Relaxed crystal structures

MgRu2O6 (Pbcn), relaxed in r2SCAN+rVV10:
{"group": "Pbcn", "cell": {"a": 13.46, "b": 5.629, "c": 5.019}, "sites": [["Mg", "4c", 0, 0.1576, 0.25], ["Ru", "8d", 0.1653, 0.346, 0.7659], ["O", "8d", 0.0924, 0.3927, 0.4427], ["O", "8d", 0.0826, 0.1249, 0.9062], ["O", "8d", 0.2542, 0.1183, 0.5987]]}

PbRuTeO6 (P-31c), relaxed in r2SCAN+rVV10:
{"group": "P-31c", "cell": {"a": 5.251, "c": 10.591}, "sites": [["Pb", "2b", 0, 0, 0], ["Ru", "2c", "1/3", "2/3", 0.25], ["Te", "2d", "2/3", "1/3", 0.25], ["O", "12i", 0.3847, 0.0057, 0.1467]]}

LaMnRuO6 (P312), relaxed in r2SCAN+rVV10:
{"group": "P312", "cell": {"a": 5.062, "c": 5.15}, "sites": [["La", "1a", 0, 0, 0], ["Ru", "1d", "1/3", "2/3", 0.5], ["Mn", "1f", "2/3", "1/3", 0.5], ["O", "6l", 0.3787, 0.0083, 0.294]]}

YGeRuO6 (P312), relaxed in r2SCAN+rVV10:
{"group": "P312", "cell": {"a": 5.029, "c": 4.832}, "sites": [["Y", "1a", 0, 0, 0], ["Ru", "1d", "1/3", "2/3", 0.5], ["Ge", "1f", "2/3", "1/3", 0.5], ["O", "6l", 0.3676, 0.008, 0.2831]]}

Y2PtGeRu2O12 (P312), relaxed in r2SCAN+rVV10:
{"group": "P312", "cell": {"a": 5.083, "c": 9.69}, "sites": [["Y", "2g", 0, 0, 0.2453], ["Ru", "1c", "1/3", "2/3", 0], ["Ge", "1e", "2/3", "1/3", 0], ["Ru", "1d", "1/3", "2/3", 0.5], ["Pt", "1f", "2/3", "1/3", 0.5], ["O", "6l", 0.3695, 0.0079, 0.8926], ["O", "6l", 0.3508, -0.0078, 0.3873]]}

Pr2PtGeRu2O12 (P312), relaxed in r2SCAN+rVV10:
{"group": "P312", "cell": {"a": 5.129, "c": 10.26}, "sites": [["Pr", "2g", 0, 0, 0.2457], ["Ru", "1c", "1/3", "2/3", 0], ["Ge", "1e", "2/3", "1/3", 0], ["Ru", "1d", "1/3", "2/3", 0.5], ["Pt", "1f", "2/3", "1/3", 0.5], ["O", "6l", 0.3796, 0.0078, 0.897], ["O", "6l", 0.359, -0.0073, 0.393]]}

Pr2PdGeRu2O12 (P312), relaxed in r2SCAN+rVV10:
{"group": "P312", "cell": {"a": 5.112, "c": 10.27}, "sites": [["Pr", "2g", 0, 0, 0.2466], ["Ru", "1c", "1/3", "2/3", 0], ["Ge", "1e", "2/3", "1/3", 0], ["Ru", "1d", "1/3", "2/3", 0.5], ["Pd", "1f", "2/3", "1/3", 0.5], ["O", "6l", 0.379, 0.0079, 0.897], ["O", "6l", 0.3614, -0.0064, 0.3933]]}

Nd2PdGeRu2O12 (P312), relaxed in r2SCAN+rVV10:
{"group": "P312", "cell": {"a": 5.104, "c": 10.163}, "sites": [["Nd", "2g", 0, 0, 0.2466], ["Ru", "1c", "1/3", "2/3", 0], ["Ge", "1e", "2/3", "1/3", 0], ["Ru", "1d", "1/3", "2/3", 0.5], ["Pd", "1f", "2/3", "1/3", 0.5], ["O", "6l", 0.3772, 0.0079, 0.8962], ["O", "6l", 0.36, -0.0064, 0.3923]]}

Sm2PdGeRu2O12 (P312), relaxed in r2SCAN+rVV10:
{"group": "P312", "cell": {"a": 5.09, "c": 9.974}, "sites": [["Sm", "2g", 0, 0, 0.2464], ["Ru", "1c", "1/3", "2/3", 0], ["Ge", "1e", "2/3", "1/3", 0], ["Ru", "1d", "1/3", "2/3", 0.5], ["Pd", "1f", "2/3", "1/3", 0.5], ["O", "6l", 0.3739, 0.0078, 0.8948], ["O", "6l", 0.3574, -0.0066, 0.3905]]}

Sm2NiGeRu2O12 (P312), relaxed in r2SCAN+rVV10:
{"group": "P312", "cell": {"a": 5.016, "c": 9.957}, "sites": [["Sm", "2g", 0, 0, 0.2518], ["Ru", "1c", "1/3", "2/3", 0], ["Ge", "1e", "2/3", "1/3", 0], ["Ru", "1d", "1/3", "2/3", 0.5], ["Ni", "1f", "2/3", "1/3", 0.5], ["O", "6l", 0.3721, 0.0082, 0.8933], ["O", "6l", 0.3745, 0.0115, 0.3952]]}
